Relaxed point defects in HfTi5C3 (C2/m)

Each is one defect in a periodic cell, named by the atoms that it adds and removes. Nearby atoms may have rearranged, and its site needn't be the most stable one. Unless it was free, the lattice is the bulk crystal's, which may come from another functional.

One interstitial H atom (C18HHf6Ti30), relaxed in r2SCAN with the lattice free:
55
Lattice="6.2515 0.0019 7.1926 -9.6992 -0.0027 -0.0078 8.2942 -10.616 -7.1809" pbc="T T T"
C 8.289 -10.609 -7.161
C 4.49 -10.614 -5.974
Hf 8.255 -10.615 -4.966
Ti 5.557 -9.198 -4.796
Ti 0.704 -8.497 -4.802
C -4.085 -7.082 -4.784
Ti -1.997 -7.083 -4.537
C 1.724 -7.077 -3.573
Ti 5.446 -7.077 -2.609
C 12.38 -10.612 -2.365
C 7.533 -7.078 -2.362
C 2.68 -3.537 -2.371
Ti 7.591 -9.196 -2.345
Ti 2.746 -8.494 -2.348
Ti 2.747 -5.657 -2.35
Ti -2.107 -4.96 -2.348
Hf 0.045 -7.078 -2.168
Hf -4.808 -3.536 -2.176
C 8.656 -10.612 -1.16
C 3.809 -7.076 -1.171
C -1.04 -3.542 -1.171
Ti 12.358 -10.584 -0.218
Ti 7.525 -7.073 -0.201
Ti 2.675 -3.536 -0.208
Ti 9.699 -9.2 0.028
Ti 4.846 -8.493 0.027
C 9.698 -7.073 0.026
Ti 4.847 -5.668 0.022
Ti -0.002 -4.952 0.024
C 4.847 -3.541 0.019
Ti 0 -2.123 0.017
Ti -4.841 -1.416 0.013
Ti 2.173 -7.081 0.246
Ti -2.693 -3.571 0.227
Ti -7.528 -0.002 0.239
C 5.89 -7.08 1.215
C 1.051 -3.539 1.209
H -0.938 -1.811 1.714
Hf 9.655 -7.075 2.214
Hf 4.806 -3.543 2.209
Ti 6.958 -5.658 2.39
Ti 2.104 -4.96 2.385
C -2.689 -3.552 2.405
Ti 2.13 -2.119 2.387
Ti -2.749 -1.427 2.379
C -7.53 -0.003 2.399
Ti -5.443 -0.001 2.646
Ti -0.594 -3.532 2.65
C 3.128 -3.54 3.614
C -1.725 -0.005 3.616
Ti 6.845 -3.533 4.579
Ti 1.997 -0.001 4.574
Ti 4.143 -2.118 4.849
Ti -0.706 -1.417 4.866
Hf -3.402 -0.004 5.016

O in place of one C atom (C23Hf8OTi40), relaxed in r2SCAN:
72
Lattice="3.4487 7.0732 -7.187 -6.8974 0 14.374 2.8022 0 14.3806" pbc="T T T"
Ti 2.751 5.652 -2.366
O 0 0 0
Ti 0 2.138 0
Ti 0 4.958 0
C 1.034 3.539 1.185
Hf -0.075 0 2.155
Ti 2.106 4.954 2.363
Ti -0.594 3.528 2.63
C -1.707 0 3.599
C 3.125 3.537 3.597
Ti -0.698 1.421 4.821
C -0.768 3.54 4.801
Ti 4.159 4.956 4.83
Ti -0.716 5.658 4.83
Hf 1.448 3.543 5.001
C 0.36 0 6
Ti -0.777 3.549 6.963
C -3.449 0 7.187
Ti 1.401 1.415 7.19
Ti -3.449 2.115 7.187
C 1.401 3.541 7.19
Ti -3.449 4.935 7.187
Ti 1.401 5.66 7.19
Ti -1.27 0 7.418
Ti 3.579 3.549 7.418
C -2.415 3.534 8.372
Hf -3.497 0 9.383
Hf 1.355 3.543 9.38
C -1.276 0 9.586
Ti -1.342 2.119 9.55
C 3.57 3.54 9.58
Ti -1.357 4.956 9.55
Ti 3.519 5.658 9.551
Ti 0.819 0 9.836
Ti -4.042 3.545 9.817
C -0.323 3.537 10.784
Ti -1.442 0 11.76
Ti 3.396 3.528 11.75
C 0.661 0 12.008
Ti -4.165 1.415 12.017
Ti 0.711 2.118 12.017
C -4.216 3.533 11.988
Ti 0.696 4.954 12.017
Hf -2.001 3.53 12.188
C -3.082 0 13.188
C 1.768 3.539 13.196
Ti 0.609 0 14.177
Ti -4.226 3.524 14.15
Ti -2.048 1.414 14.377
C -2.048 3.533 14.377
Ti -2.048 5.658 14.377
Ti -4.704 0 14.578
Ti 0.13 3.524 14.605
C -1.013 0 15.567
Hf -2.094 3.53 16.567
C -4.756 0 16.747
Ti 0.07 1.415 16.738
Ti -4.806 2.118 16.737
Ti 0.051 5.652 16.747
C 0.121 3.533 16.767
Ti -2.654 0 16.994
Ti -4.914 0 18.918
Ti -0.053 3.545 18.937
C -2.819 0 19.168
Ti -2.753 2.119 19.204
Hf -0.599 0 19.372
C -1.68 3.534 20.383
Ti -2.825 0 21.337
C -4.456 0 22.755
Ti -3.398 1.421 23.934
C -2.389 0 25.156
Hf -4.02 0 26.6

One interstitial He atom (C24HeHf8Ti40), relaxed in r2SCAN with the lattice free:
73
Lattice="3.446 -7.0765 -7.1907 6.8984 0.0099 -14.3882 2.8038 -0.0055 14.3954" pbc="T T T"
Hf 10.298 -7.063 -19.382
Ti 9.631 -5.648 -16.736
Ti 7.011 -4.939 -14.412
C 6.9 0.007 -14.379
C 7.948 -3.509 -13.189
C 9.072 -7.071 -11.988
Ti 9.004 -4.95 -12.022
Ti 11.162 -7.064 -11.743
Ti 6.323 -3.509 -11.73
C 5.171 0.007 -10.786
Ti 8.892 -7.064 -9.821
Ti 6.189 -5.654 -9.565
Ti 11.055 -4.958 -9.566
C 6.135 -3.533 -9.577
Ti 6.195 -1.412 -9.561
Hf 8.35 -3.537 -9.381
C 7.257 -7.067 -8.378
C 7.256 -0.002 -8.381
Ti 6.122 -3.534 -7.416
Ti 8.297 -5.654 -7.187
Ti 3.45 -4.954 -7.183
C 8.303 -3.531 -7.193
Ti 8.301 -1.41 -7.177
Ti 5.625 -7.074 -6.959
Ti 10.482 -3.519 -6.964
Ti 5.624 -0.003 -6.965
C 9.336 -7.052 -5.99
C 4.49 -3.537 -5.999
Hf 8.257 -3.529 -5.004
Hf 3.421 -0.024 -4.98
C 5.611 -7.074 -4.794
Ti 10.404 -5.651 -4.808
Ti 5.563 -4.954 -4.82
C 10.47 -3.531 -4.794
Ti 5.559 -2.116 -4.826
Ti 7.703 -7.072 -4.554
Ti 2.856 -3.541 -4.557
C 6.577 -3.52 -3.596
C 1.727 -0.023 -3.586
Ti 5.443 -7.07 -2.621
Ti 10.296 -3.543 -2.619
Ti 7.598 -4.958 -2.423
C 2.692 -3.536 -2.396
Ti 7.609 -2.115 -2.358
Ti 2.755 -1.42 -2.359
C 7.533 0 -2.378
Hf 4.905 -3.546 -2.181
C 8.656 -3.573 -1.179
Ti 2.678 -3.525 -0.226
Ti 7.524 -0.009 -0.213
C 9.67 -7.067 0.031
Ti 4.79 -5.665 0.008
C 4.838 -3.532 0.009
Ti 9.695 -2.122 0.003
Ti 4.848 -1.403 0.012
Ti 6.993 -3.404 0.201
He 7.709 -5.304 0.529
C 5.893 -7.048 1.196
Hf 4.81 -3.528 2.198
C 7.039 -3.546 2.377
Ti 2.108 -2.116 2.38
Ti 6.955 -1.417 2.369
Ti 6.92 -5.666 2.479
C 3.13 -3.541 3.599
Ti 6.846 -3.539 4.568
Ti 4.162 -2.133 4.829
C 4.091 -0.007 4.795
Hf 6.301 -0.012 5.018
C 5.22 -3.567 6.007
Ti 4.047 -0.142 6.939
Ti 6.244 -2.129 7.2
Ti 3.498 -1.424 9.567
Hf 2.849 -0.019 12.216
